Relaxed structures from a DFT study of one H2 molecule in amorphous TiO2

They can include metastable forms, forms that only their symmetry keeps from distorting, and reference structures, such as a clean host or a free molecule. Many lattices were held, and may come from another functional. Learned potentials proposed many of the starting structures, and made any amorphous part.

A cell of the film with one added H2 (2 H, 72 O and 36 Ti atoms), relaxed in r2SCAN+rVV10:
110
Lattice="10.5859 0.2102 0.2485 0.2099 10.8415 0.0935 0.2492 0.0987 10.7873" pbc="T T T"
O 4.925 10.281 0.24
O 7.534 3.651 0.252
O 10.143 9.689 0.497
O 6.7 1.21 0.613
O 1.674 4.933 0.641
O 4.357 4.5 0.654
Ti 4.097 8.348 0.706
Ti 5.719 2.746 0.756
O 0.262 6.922 0.793
Ti 3.278 0.386 0.882
O 9.526 4.667 0.92
Ti 6.657 10.261 0.929
O 1.336 0.138 1.332
O 7.298 6.301 1.308
O 4.181 1.853 1.355
O 9.628 1.855 1.422
O 3.404 6.81 1.494
O 5.931 8.273 1.473
Ti 7.959 4.618 2.047
Ti 1.621 6.225 2.008
Ti 10.255 8.703 2.056
O 6.136 3.873 2.208
O 3.689 9.855 2.361
Ti 0.177 1.119 2.46
Ti 4.464 4.987 2.514
O 1.499 2.402 2.553
O 1.429 8.181 2.597
O 6.98 10.317 2.701
O 8.707 8.134 2.765
Ti 7.015 7.431 2.93
O 2.622 4.926 3.073
O 10.24 10.266 3.149
O 8.569 3.447 3.253
O 0.192 6.058 3.299
O 5.197 6.362 3.436
Ti 2.418 9.417 3.585
O 7.721 5.834 3.726
Ti 2.453 3.15 3.858
O 4.385 3.583 3.877
O 1.401 0.108 4.219
O 6.678 1.452 4.331
O 9.719 1.468 4.372
O 6.308 8.393 4.393
Ti 6.796 10.238 4.491
O 3.457 8.46 4.677
Ti 8.225 2.553 4.835
O 3.306 1.708 4.893
Ti 5.183 2.336 5.031
Ti 10.093 10.486 5.024
Ti 10.54 7.004 5.132
Ti 4.726 7.196 5.138
O 1.2 2.994 5.162
O 6.676 3.723 5.218
O 0.516 8.586 5.154
O 8.4 9.999 5.311
Ti 7.621 5.252 5.545
O 5.328 10.697 5.571
O 9.175 4.089 5.793
O 3.65 5.891 5.774
O 0.976 5.707 5.886
Ti 1.694 1.212 5.966
O 8.944 6.749 6.024
O 6.166 6.289 6.121
O 8.241 1.699 6.602
O 2.667 10.215 6.648
O 5.068 2.642 6.845
Ti 10.803 4.299 6.844
O 10.806 11.061 6.751
O 4.99 8.152 6.988
Ti 4.484 9.918 6.976
Ti 1.144 9.029 7.068
O 2.158 7.633 7.245
O 0.33 2.254 7.288
Ti 2.616 5.816 7.289
O 2.733 1.683 7.468
O 1.904 4.117 7.498
O 7.484 5.166 7.654
O 9.968 8.366 7.821
Ti 9.322 1.335 7.905
Ti 5.893 6.578 7.995
Ti 8.954 6.784 8.012
O 4.914 0.237 8.166
O 10.035 5.303 8.29
Ti 4.47 1.967 8.356
O 4.234 5.676 8.441
O 7.328 7.681 8.491
H 3.562 8.811 8.542
O 8.91 10.669 8.833
Ti 1.597 2.388 8.868
H 3.721 9.448 8.903
O 0.911 9.533 8.867
O 8.732 2.808 9.037
Ti 7.258 4.034 9.181
O 1.855 6.017 9.239
O 5.829 2.912 9.496
O 3.263 3.279 9.474
Ti 9.592 9.198 9.567
O 10.82 1.43 9.815
O 0.601 3.66 9.796
O 6.597 5.677 9.784
O 2.711 0.919 9.944
O 9.354 7.13 9.924
O 5.229 7.723 10.041
Ti 3.333 4.952 10.133
Ti 1.47 10.483 10.383
Ti 10.913 5.864 10.477
Ti 7.026 7.409 10.606
O 7.925 9.164 10.67
Ti 9.677 3.006 10.753
O 2.821 9.252 10.829

A cell of the film with one added H2 (2 H, 72 O and 36 Ti atoms), relaxed in r2SCAN+rVV10:
110
Lattice="10.5859 0.2102 0.2485 0.2099 10.8415 0.0935 0.2492 0.0987 10.7873" pbc="T T T"
O 4.966 10.327 0.225
O 7.512 3.672 0.262
Ti 4.124 8.366 0.548
O 10.199 9.677 0.49
O 6.735 1.225 0.721
O 4.353 4.479 0.729
O 1.642 4.89 0.66
Ti 5.723 2.732 0.786
O 0.271 6.92 0.801
Ti 3.291 0.391 0.872
O 9.511 4.666 0.943
Ti 6.684 10.256 0.924
O 1.346 0.142 1.281
O 7.328 6.318 1.316
O 3.315 6.863 1.265
O 4.188 1.841 1.398
O 9.636 1.867 1.421
O 5.932 8.265 1.408
Ti 1.646 6.213 1.988
Ti 7.96 4.635 2.067
Ti 10.29 8.706 2.064
O 6.165 3.85 2.257
O 3.689 9.85 2.329
Ti 0.201 1.11 2.443
O 1.521 2.387 2.564
Ti 4.526 4.9 2.588
O 1.463 8.183 2.625
O 7.039 10.231 2.693
O 8.749 8.102 2.788
Ti 7.024 7.465 2.921
O 2.667 4.922 3.059
O 10.238 10.274 3.126
O 8.594 3.481 3.279
O 0.224 6.048 3.305
O 5.125 6.41 3.404
Ti 2.47 9.419 3.597
O 7.65 5.842 3.742
Ti 2.466 3.148 3.872
O 4.404 3.527 3.939
O 1.404 0.089 4.181
O 6.721 1.434 4.289
O 9.741 1.473 4.359
O 6.32 8.393 4.412
Ti 6.84 10.233 4.482
Ti 8.244 2.549 4.828
O 3.559 8.616 4.799
O 3.279 1.684 4.915
Ti 10.119 10.486 5.01
Ti 5.201 2.216 5.09
Ti 10.505 7.01 5.118
Ti 4.723 7.172 5.143
O 1.2 3.03 5.159
O 0.519 8.58 5.155
O 6.655 3.673 5.269
O 8.429 9.984 5.312
O 5.368 10.786 5.544
Ti 7.57 5.223 5.566
O 9.156 4.098 5.796
O 3.596 5.924 5.764
O 0.938 5.764 5.922
Ti 1.663 1.233 5.974
O 8.899 6.741 6.015
O 6.126 6.293 6.129
O 8.253 1.688 6.592
O 2.597 10.262 6.664
O 10.806 11.08 6.727
Ti 10.782 4.329 6.835
Ti 4.394 9.846 6.791
O 5.117 2.429 6.92
O 4.957 8.133 7.05
Ti 1.138 9.013 7.071
O 0.307 2.283 7.28
Ti 2.61 5.846 7.336
O 2.222 7.68 7.28
O 2.703 1.74 7.465
O 1.875 4.152 7.509
O 7.432 5.146 7.662
O 10.023 8.293 7.833
Ti 9.334 1.342 7.898
Ti 5.861 6.617 8.033
Ti 8.941 6.769 7.979
O 4.807 10.879 8.219
O 9.989 5.277 8.288
Ti 4.386 1.819 8.417
O 4.213 5.694 8.457
O 7.358 7.682 8.47
H 6.619 0.361 8.829
O 9.028 10.602 8.763
Ti 1.589 2.459 8.872
O 0.927 9.527 8.858
O 8.675 2.771 9.06
Ti 7.204 4.022 9.194
H 6.813 0.923 9.275
O 1.822 6.032 9.263
O 0.248 1.238 9.547
O 3.243 3.355 9.479
O 5.779 2.898 9.555
Ti 9.642 9.163 9.579
O 0.551 3.686 9.795
O 6.58 5.686 9.806
O 2.746 1.027 9.933
O 9.309 7.105 9.948
O 5.294 7.765 9.918
Ti 3.335 4.99 10.204
Ti 1.498 10.521 10.329
Ti 10.887 5.869 10.492
Ti 7.094 7.405 10.586
O 7.968 9.192 10.664
O 2.908 9.348 10.659
Ti 9.645 3.016 10.761

A cell of the film with one added H2 (2 H, 72 O and 36 Ti atoms), relaxed in r2SCAN+rVV10:
110
Lattice="10.5859 0.2102 0.2485 0.2099 10.8415 0.0935 0.2492 0.0987 10.7873" pbc="T T T"
O 7.505 3.657 0.26
O 4.88 10.326 0.398
O 10.157 9.649 0.468
O 1.631 4.767 0.638
Ti 3.939 8.368 0.654
O 6.677 1.166 0.837
Ti 5.733 2.714 0.812
O 4.379 4.532 0.753
O 0.293 6.897 0.787
Ti 3.198 0.448 0.853
O 9.491 4.717 0.872
Ti 6.653 10.184 1.01
O 1.261 0.158 1.175
O 7.33 6.405 1.334
O 3.161 6.857 1.275
O 4.138 1.893 1.378
O 9.636 1.91 1.391
O 5.843 8.288 1.487
Ti 7.965 4.693 2.047
Ti 1.517 5.98 2.014
Ti 10.287 8.64 2.053
O 3.304 9.62 2.241
O 6.185 3.865 2.26
Ti 0.182 1.106 2.397
O 1.581 2.285 2.535
Ti 4.563 4.907 2.619
O 7.31 9.972 2.707
Ti 7.026 7.583 2.923
O 1.201 7.79 2.957
O 8.919 7.956 2.956
H 4.987 0.417 3.075
O 2.711 4.833 3.062
O 8.604 3.521 3.239
O 10.456 10.201 3.157
H 4.809 10.637 3.334
O 5.119 6.452 3.402
O 10.693 5.79 3.451
O 7.604 5.88 3.737
Ti 2.242 9.286 3.692
Ti 2.542 3.057 3.845
O 4.464 3.52 3.976
O 1.455 0.088 4.282
O 6.729 1.422 4.264
O 9.712 1.439 4.284
O 6.286 8.435 4.442
Ti 6.878 10.27 4.51
Ti 8.273 2.601 4.802
Ti 10.55 6.969 4.804
O 3.485 8.575 4.75
O 3.368 1.656 4.948
Ti 10.147 10.506 5.046
Ti 5.251 2.25 5.15
O 1.262 2.986 5.113
Ti 4.721 7.226 5.132
O 0.548 8.628 5.178
O 6.713 3.689 5.267
O 8.442 9.99 5.322
Ti 7.616 5.29 5.534
O 9.193 4.103 5.746
O 0.973 5.789 5.674
O 5.487 10.772 5.736
O 3.651 5.947 5.778
O 8.997 6.76 5.907
Ti 1.714 1.221 5.996
O 6.169 6.349 6.117
Ti 0.261 4.194 6.454
O 8.287 1.711 6.555
O 10.614 0.271 6.652
O 2.681 10.23 6.768
O 5.136 2.532 6.964
Ti 1.139 9.021 7.04
Ti 4.505 9.938 7.019
O 4.942 8.171 7.094
O 0.336 2.338 7.235
O 2.122 7.626 7.295
O 1.918 4.203 7.429
Ti 2.691 5.86 7.355
O 2.736 1.738 7.484
O 7.484 5.194 7.658
O 9.891 8.463 7.747
Ti 9.34 1.401 7.893
Ti 8.981 6.849 7.886
Ti 5.89 6.637 8.007
O 10.106 5.413 8.129
O 5.011 10.997 8.413
Ti 4.423 1.919 8.479
O 4.266 5.696 8.456
O 7.355 7.699 8.508
Ti 1.581 2.507 8.821
O 0.803 9.573 8.806
O 8.882 10.764 8.856
O 8.702 2.874 9.012
Ti 7.201 4.051 9.185
O 1.896 6.045 9.298
O 0.253 1.291 9.504
O 3.245 3.388 9.462
Ti 9.549 9.245 9.527
O 5.808 2.867 9.585
O 0.514 3.753 9.691
O 6.581 5.691 9.809
O 2.757 1.048 9.945
O 9.439 7.154 9.852
O 5.229 7.771 10.003
Ti 3.343 5.013 10.241
Ti 1.444 10.511 10.279
Ti 10.878 5.927 10.404
O 2.824 9.31 10.535
Ti 6.956 7.434 10.59
Ti 9.649 3.073 10.728
O 7.893 9.175 10.681

A cell of the film with one added H2 (2 H, 72 O and 36 Ti atoms), relaxed in r2SCAN+rVV10:
110
Lattice="10.5859 0.2102 0.2485 0.2099 10.8415 0.0935 0.2492 0.0987 10.7873" pbc="T T T"
O 7.554 3.684 0.282
O 4.959 10.306 0.297
Ti 4.192 8.356 0.395
O 6.813 1.202 0.599
O 10.211 9.615 0.578
O 4.415 4.426 0.738
O 1.652 4.856 0.68
Ti 5.787 2.736 0.78
O 0.343 6.913 0.754
Ti 6.697 10.284 0.945
Ti 3.308 0.413 0.966
O 9.546 4.662 0.998
O 3.345 6.757 0.989
O 7.312 6.279 1.318
O 1.355 0.045 1.38
O 4.291 1.852 1.364
O 5.893 8.215 1.383
O 9.761 1.901 1.519
Ti 1.754 6.3 1.921
Ti 7.977 4.625 2.092
Ti 10.314 8.603 2.175
O 6.188 3.82 2.284
O 1.719 8.253 2.442
Ti 0.281 1.06 2.536
O 1.741 2.241 2.584
Ti 4.554 4.872 2.588
O 8.608 8.205 2.634
O 3.775 10.166 2.574
H 0.3 4.067 2.701
O 6.936 10.325 2.726
Ti 6.977 7.447 2.904
O 2.659 4.987 3.051
O 10.34 10.171 3.236
O 8.527 3.436 3.304
O 5.124 6.393 3.392
O 10.735 6.823 3.476
H 10.668 4.427 3.643
Ti 2.474 9.483 3.594
O 7.699 5.863 3.745
Ti 2.465 3.178 3.902
O 4.387 3.546 3.942
O 1.386 0.132 4.307
O 6.697 1.441 4.38
O 9.699 1.441 4.365
O 6.286 8.398 4.397
Ti 6.804 10.233 4.514
O 3.476 8.501 4.72
Ti 8.228 2.551 4.888
O 3.306 1.735 4.99
Ti 5.192 2.269 5.132
Ti 4.711 7.206 5.142
Ti 10.114 10.507 5.105
O 1.174 2.94 5.175
Ti 10.558 7.089 5.211
O 0.567 8.623 5.245
O 6.661 3.717 5.282
O 8.415 9.971 5.314
Ti 7.596 5.259 5.574
O 5.368 10.766 5.643
O 9.17 4.106 5.808
O 0.983 5.651 5.779
O 3.659 5.894 5.794
Ti 1.692 1.236 6.024
O 8.932 6.778 6.045
O 6.168 6.341 6.136
O 8.284 1.685 6.644
O 2.702 10.215 6.759
O 10.827 11.068 6.823
O 5.107 2.554 6.941
Ti 10.806 4.314 6.866
Ti 4.514 9.945 7.018
O 4.948 8.178 7.055
Ti 1.208 9.034 7.142
O 0.342 2.277 7.338
O 2.164 7.6 7.289
Ti 2.681 5.806 7.354
O 2.737 1.703 7.541
O 1.913 4.136 7.5
O 7.477 5.163 7.672
O 10.028 8.34 7.892
Ti 9.352 1.34 7.974
Ti 5.89 6.639 8.029
Ti 8.973 6.812 7.995
O 4.823 0.182 8.302
O 10.067 5.331 8.296
Ti 4.442 1.951 8.467
O 4.252 5.708 8.481
O 7.39 7.7 8.455
Ti 1.625 2.427 8.931
O 0.933 9.541 8.925
O 8.967 10.659 8.89
O 8.733 2.82 9.082
Ti 7.267 4.046 9.194
O 1.857 6.002 9.283
O 5.852 2.915 9.537
O 3.276 3.377 9.502
Ti 9.638 9.188 9.648
O 0.559 3.673 9.818
O 6.597 5.707 9.808
O 5.341 7.826 9.792
O 10.809 1.438 9.858
O 2.683 1.067 10.046
O 9.28 7.101 9.992
Ti 3.357 5.033 10.272
Ti 1.479 10.52 10.422
Ti 10.918 5.85 10.489
Ti 7.166 7.386 10.59
O 7.957 9.183 10.69
O 2.95 9.388 10.674
Ti 9.681 3.002 10.818

A cell of the film with one added H2 (2 H, 72 O and 36 Ti atoms), relaxed in r2SCAN+rVV10:
110
Lattice="10.5859 0.2102 0.2485 0.2099 10.8415 0.0935 0.2492 0.0987 10.7873" pbc="T T T"
Ti 4.06 8.376 0.501
O 10.138 9.681 0.456
O 6.73 1.206 0.604
O 1.604 4.892 0.644
Ti 5.723 2.715 0.73
O 4.333 4.487 0.698
Ti 3.255 0.399 0.805
O 0.215 6.916 0.791
O 9.478 4.681 0.905
Ti 6.631 10.257 0.886
O 3.245 6.873 1.194
O 1.303 0.154 1.252
O 4.181 1.834 1.316
O 7.284 6.32 1.277
O 9.597 1.89 1.399
O 5.867 8.258 1.372
Ti 7.932 4.645 2.029
Ti 1.601 6.214 1.97
Ti 10.238 8.711 2.028
O 6.168 3.839 2.195
O 3.64 9.846 2.248
Ti 0.159 1.129 2.414
O 1.49 2.4 2.539
Ti 4.508 4.88 2.55
O 1.413 8.181 2.594
O 8.689 8.123 2.748
O 6.963 10.266 2.659
Ti 6.969 7.463 2.878
O 2.649 4.933 3.044
O 10.214 10.284 3.097
O 8.581 3.512 3.257
O 5.074 6.411 3.372
O 10.772 6.256 3.549
Ti 2.417 9.453 3.532
O 7.603 5.855 3.706
Ti 2.445 3.155 3.837
O 4.39 3.441 3.786
O 1.367 0.111 4.171
O 6.695 1.446 4.256
O 9.696 1.486 4.323
O 6.283 8.41 4.37
Ti 6.8 10.243 4.451
O 3.515 8.702 4.734
Ti 8.219 2.584 4.801
O 3.255 1.677 4.89
Ti 10.08 10.502 4.976
Ti 5.192 2.199 5.07
Ti 10.455 7.024 5.102
Ti 4.667 7.247 5.083
O 0.478 8.594 5.139
O 1.185 3.052 5.15
O 6.6 3.691 5.224
O 8.392 9.993 5.272
Ti 7.508 5.251 5.535
O 5.347 10.802 5.537
O 3.445 6.142 5.725
O 9.102 4.122 5.778
H 3.927 4.192 5.945
O 0.862 5.787 5.939
Ti 1.656 1.246 5.953
O 8.835 6.768 5.981
O 6.021 6.277 6.085
H 3.546 3.655 6.296
O 8.23 1.709 6.552
O 2.579 10.294 6.697
O 10.756 11.093 6.698
Ti 10.738 4.323 6.828
Ti 4.396 9.901 6.832
O 5.253 2.291 6.919
O 4.93 8.181 7.012
Ti 1.082 9.063 7.043
O 0.303 2.274 7.26
Ti 2.524 5.912 7.347
O 2.149 7.733 7.342
O 2.733 1.805 7.428
O 1.79 4.195 7.536
O 7.377 5.174 7.615
O 9.934 8.358 7.797
Ti 9.286 1.348 7.871
Ti 5.805 6.628 7.989
Ti 8.893 6.794 7.951
O 9.921 5.295 8.281
O 4.888 10.888 8.27
Ti 4.412 1.826 8.4
O 4.151 5.72 8.4
O 7.304 7.69 8.443
Ti 1.58 2.484 8.847
O 0.803 9.613 8.809
O 8.847 10.687 8.792
O 8.669 2.812 8.996
Ti 7.185 4.029 9.141
O 1.777 6.066 9.26
O 5.779 2.875 9.504
O 3.229 3.387 9.462
Ti 9.545 9.218 9.527
O 10.793 1.485 9.785
O 0.529 3.703 9.773
O 6.528 5.683 9.76
O 2.697 1.042 9.891
O 9.274 7.138 9.913
O 5.235 7.765 9.877
Ti 3.294 5.018 10.198
Ti 1.432 10.539 10.306
Ti 10.824 5.888 10.462
Ti 7.029 7.405 10.55
O 7.905 9.179 10.644
O 2.845 9.364 10.588
Ti 9.624 3.021 10.715
O 7.744 3.779 10.99
O 5.175 10.427 10.952

A cell of the film (72 O and 36 Ti atoms), relaxed in r2SCAN+rVV10:
108
Lattice="10.5859 0.2102 0.2485 0.2099 10.8415 0.0935 0.2492 0.0987 10.7873" pbc="T T T"
O 4.961 10.316 0.22
O 7.521 3.664 0.257
Ti 4.107 8.361 0.549
O 10.178 9.677 0.483
O 6.755 1.201 0.633
O 4.375 4.462 0.721
O 1.64 4.871 0.656
Ti 5.747 2.714 0.778
O 0.256 6.903 0.789
Ti 3.294 0.387 0.861
O 9.514 4.663 0.932
Ti 6.675 10.253 0.926
O 3.304 6.84 1.236
O 1.343 0.107 1.298
O 7.311 6.3 1.318
O 4.218 1.823 1.393
O 9.648 1.863 1.429
O 5.918 8.252 1.413
Ti 1.63 6.199 1.977
Ti 10.267 8.692 2.044
Ti 7.968 4.628 2.064
O 6.177 3.82 2.255
O 3.678 9.817 2.296
Ti 0.201 1.096 2.451
O 1.539 2.363 2.563
Ti 4.53 4.89 2.579
O 1.438 8.159 2.592
O 6.994 10.273 2.702
O 8.712 8.118 2.758
Ti 7.003 7.449 2.919
O 2.669 4.914 3.05
O 10.254 10.253 3.14
O 8.609 3.482 3.282
O 0.211 6.035 3.296
O 5.128 6.392 3.406
Ti 2.434 9.409 3.555
O 7.659 5.844 3.742
Ti 2.466 3.142 3.871
O 4.406 3.531 3.932
O 1.413 0.084 4.213
O 6.715 1.441 4.315
O 9.733 1.461 4.358
O 6.295 8.399 4.4
Ti 6.823 10.236 4.492
O 3.481 8.525 4.706
Ti 8.249 2.561 4.836
O 3.295 1.686 4.917
Ti 10.118 10.479 5.02
Ti 5.202 2.246 5.089
Ti 10.532 6.996 5.118
Ti 4.707 7.194 5.134
O 1.205 3.006 5.164
O 0.523 8.574 5.16
O 6.669 3.696 5.257
O 8.422 9.982 5.304
Ti 7.576 5.246 5.57
O 5.368 10.774 5.591
O 9.164 4.101 5.807
O 3.625 5.915 5.784
O 0.963 5.729 5.901
Ti 1.687 1.222 5.98
O 8.927 6.743 6.012
O 6.141 6.329 6.135
O 8.259 1.695 6.596
O 2.667 10.227 6.709
O 10.816 11.071 6.741
Ti 10.789 4.318 6.845
O 5.101 2.532 6.904
Ti 4.482 9.931 6.948
O 4.939 8.177 7.058
Ti 1.158 9.022 7.068
O 0.323 2.274 7.285
Ti 2.624 5.829 7.337
O 2.177 7.645 7.292
O 2.723 1.714 7.476
O 1.889 4.137 7.512
O 7.454 5.164 7.661
O 9.982 8.35 7.824
Ti 9.328 1.343 7.91
Ti 5.862 6.63 8.033
Ti 8.945 6.792 7.982
O 10.023 5.313 8.299
O 5.01 10.999 8.324
Ti 4.429 1.92 8.423
O 4.225 5.697 8.465
O 7.354 7.694 8.472
O 0.881 9.561 8.844
O 8.906 10.671 8.823
Ti 1.599 2.444 8.871
O 8.707 2.809 9.041
Ti 7.229 4.032 9.184
O 1.839 6.023 9.271
O 5.816 2.884 9.53
O 3.259 3.354 9.481
Ti 9.598 9.203 9.554
O 10.824 1.449 9.801
O 0.56 3.679 9.789
O 6.587 5.686 9.8
O 9.312 7.122 9.937
O 5.292 7.768 9.918
O 2.724 1.027 9.956
Ti 3.337 4.997 10.218
Ti 1.483 10.515 10.34
Ti 10.88 5.864 10.461
Ti 7.082 7.404 10.593
O 2.895 9.334 10.624
O 7.954 9.175 10.679
Ti 9.657 3.009 10.759

A cell of the film with one added H2 (2 H, 72 O and 36 Ti atoms), relaxed in r2SCAN+rVV10:
110
Lattice="10.5975 0.0879 -0.1229 0.0894 10.5452 -0.0913 -0.128 -0.0892 11.1248" pbc="T T T"
Ti 2.961 2.233 0.024
O 5.252 6.208 -0.041
O 9.88 7.132 0.001
Ti 10.592 8.739 0.038
O 8.835 9.535 0.023
Ti 6.632 4.928 0.086
O 10.534 4.611 0.41
O 7.147 1.034 0.629
O 3.66 4.021 0.671
O 1.378 2.348 0.914
O 4 8.544 0.936
Ti 10.358 1.42 0.977
O 4.375 1.644 1.08
O 0.751 10.27 1.142
O 6.812 3.494 1.242
O 6.62 8.269 1.215
Ti 2.68 6.983 1.542
Ti 7.789 9.865 1.459
O 1.12 7.987 1.594
Ti 5.912 1.836 1.925
O 7.212 5.793 2.027
Ti 0.62 4.051 2.13
O 1.958 5.375 2.137
O 9.077 0.45 2.244
O 9.901 2.738 2.277
O 6.012 10.563 2.435
O 4.188 6.153 2.517
Ti 4.495 9.429 2.472
Ti 1.45 9.57 2.803
O 2.993 0.089 2.859
Ti 3.553 4.407 2.941
O 5.127 3.415 3.042
O 8.282 8.789 2.99
Ti 6.838 4.291 3.137
Ti 7 7.322 3.118
O 2.973 8.238 3.127
O 2.165 3.105 3.231
O 7.333 2.26 3.402
O 10.464 5.043 3.441
Ti 8.999 1.653 3.632
O 5.395 8.202 3.659
O 0.78 0.664 3.804
O 0.432 8.772 4.141
Ti 2.379 1.541 4.168
O 6.052 5.773 4.295
Ti 3.988 6.922 4.312
O 8.08 4.433 4.501
O 8.113 7.141 4.637
O 3.539 4.971 4.675
O 4.088 1.34 4.843
Ti 9.206 8.674 4.799
O 8.919 0.265 5.004
O 9.97 2.691 4.989
O 2.236 6.879 4.994
Ti 9.983 4.512 5.057
O 6.268 10.156 5.369
O 3.139 9.467 5.521
Ti 1.593 8.523 5.791
O 1.73 1.918 5.903
Ti 7.19 5.595 5.876
O 10.347 7.646 5.942
Ti 4.56 0.142 6.097
O 4.34 6.797 6.226
Ti 0.001 1.104 6.332
O 0.903 4.973 6.368
Ti 7.514 0.274 6.548
O 9.03 5.436 6.476
Ti 2.818 5.554 6.494
O 8.359 9.043 6.475
O 0.659 10.014 6.538
O 6.072 1.518 6.962
O 3.299 3.821 7.006
O 6.497 4.301 6.99
O 6.682 7.085 6.965
O 8.928 1.509 7.168
Ti 10.469 6.388 7.272
O 1.823 7.342 7.377
O 4.889 9.295 7.531
O 3.47 0.904 7.654
Ti 2.416 2.394 7.665
Ti 4.891 7.494 7.888
O 0.611 1.921 8.069
Ti 7.731 8.194 8.071
Ti 6.088 2.956 8.174
O 7.469 10.142 8.428
O 3.614 5.96 8.479
O 9.136 7.21 8.456
H 10.366 10.011 8.553
Ti 9.505 2.375 8.788
O 9.639 4.093 8.802
H 9.682 10.167 8.8
O 7.508 2.365 9.133
O 0.695 5.933 9.108
Ti 4.133 10.343 9.137
Ti 2.101 7.245 9.294
O 6.293 7.644 9.258
O 5.207 1.436 9.369
O 3.768 8.32 9.421
O 2.77 3.218 9.515
O 5.445 4.064 9.718
Ti 6.755 0.677 9.939
O 1.034 8.561 9.904
O 2.726 0.532 10.203
Ti 3.727 4.766 10.183
Ti 9.768 5.492 10.174
O 7.912 5.304 10.346
O 5.557 9.856 10.358
O 9.613 1.562 10.458
O 2.577 6.281 10.876
Ti 5.352 7.986 10.9

A cell of the film with one added H2 (2 H, 72 O and 36 Ti atoms), relaxed in r2SCAN+rVV10:
110
Lattice="10.5975 0.0879 -0.1229 0.0894 10.5452 -0.0913 -0.128 -0.0892 11.1248" pbc="T T T"
O 9.917 7.18 -0.105
Ti 2.952 2.255 0.017
O 5.234 6.211 -0.047
Ti 10.594 8.798 -0.024
O 8.827 9.544 0.035
Ti 6.624 4.935 0.097
O 10.495 4.644 0.456
O 7.161 1.043 0.641
O 3.643 4.043 0.661
O 1.345 2.373 0.885
O 4.012 8.549 0.941
Ti 10.336 1.411 0.966
O 4.371 1.674 1.071
O 0.766 10.301 1.127
O 6.813 3.49 1.238
O 6.64 8.252 1.211
Ti 2.672 6.982 1.528
O 1.139 8.025 1.527
Ti 7.771 9.874 1.475
Ti 5.906 1.849 1.921
O 7.152 5.786 2.023
H 9.488 6.889 1.991
Ti 0.649 4.012 2.127
O 1.946 5.381 2.131
O 9.09 0.432 2.253
O 9.891 2.729 2.276
O 5.99 10.561 2.412
O 4.181 6.157 2.515
Ti 4.484 9.427 2.482
H 9.765 6.695 2.653
Ti 1.442 9.567 2.793
O 2.988 0.089 2.854
Ti 3.56 4.411 2.936
O 5.13 3.415 3.045
Ti 6.841 4.289 3.144
Ti 6.982 7.324 3.133
O 2.95 8.233 3.124
O 8.192 8.856 3.055
O 2.199 3.076 3.198
O 7.334 2.247 3.404
O 10.578 4.931 3.525
Ti 9.001 1.644 3.637
O 5.38 8.197 3.668
O 0.783 0.661 3.807
O 0.417 8.773 4.126
Ti 2.386 1.531 4.169
O 6.052 5.76 4.305
Ti 3.965 6.918 4.313
O 8.105 4.44 4.487
O 8.104 7.135 4.639
O 3.528 4.969 4.669
O 4.096 1.331 4.842
Ti 9.188 8.679 4.802
O 8.92 0.257 5.021
O 9.949 2.65 5.025
O 2.218 6.87 4.997
Ti 9.994 4.464 5.11
O 6.271 10.156 5.369
O 3.133 9.468 5.526
Ti 1.584 8.524 5.783
O 1.731 1.907 5.907
Ti 7.196 5.59 5.882
O 10.343 7.635 5.924
Ti 4.569 0.139 6.101
O 4.328 6.803 6.223
Ti 0.011 1.077 6.359
O 0.908 4.956 6.411
O 9.027 5.427 6.496
Ti 2.811 5.554 6.503
O 8.345 9.028 6.473
Ti 7.523 0.265 6.553
O 0.644 9.984 6.574
O 6.094 1.511 6.97
O 3.313 3.822 7.003
O 6.507 4.287 6.988
O 6.669 7.073 6.964
O 8.944 1.478 7.2
Ti 10.464 6.399 7.272
O 1.821 7.347 7.368
O 4.911 9.303 7.538
O 3.49 0.915 7.659
Ti 2.427 2.397 7.661
Ti 4.882 7.496 7.886
O 0.625 1.909 8.081
Ti 7.718 8.191 8.076
Ti 6.098 2.953 8.186
O 9.123 7.213 8.436
O 3.601 5.975 8.475
O 7.53 10.134 8.45
Ti 9.518 2.358 8.796
O 9.665 4.08 8.832
O 7.524 2.377 9.146
O 0.693 5.957 9.106
Ti 4.153 10.355 9.143
Ti 2.071 7.3 9.282
O 6.279 7.631 9.256
O 5.241 1.426 9.374
O 3.753 8.342 9.419
O 2.771 3.229 9.508
O 5.439 4.072 9.715
O 0.955 8.646 9.778
Ti 6.797 0.671 9.948
O 2.745 0.551 10.207
Ti 3.724 4.792 10.171
Ti 9.769 5.482 10.176
O 9.619 1.46 10.414
O 7.91 5.321 10.367
O 5.582 9.852 10.36
O 2.559 6.319 10.857
Ti 5.36 7.992 10.907
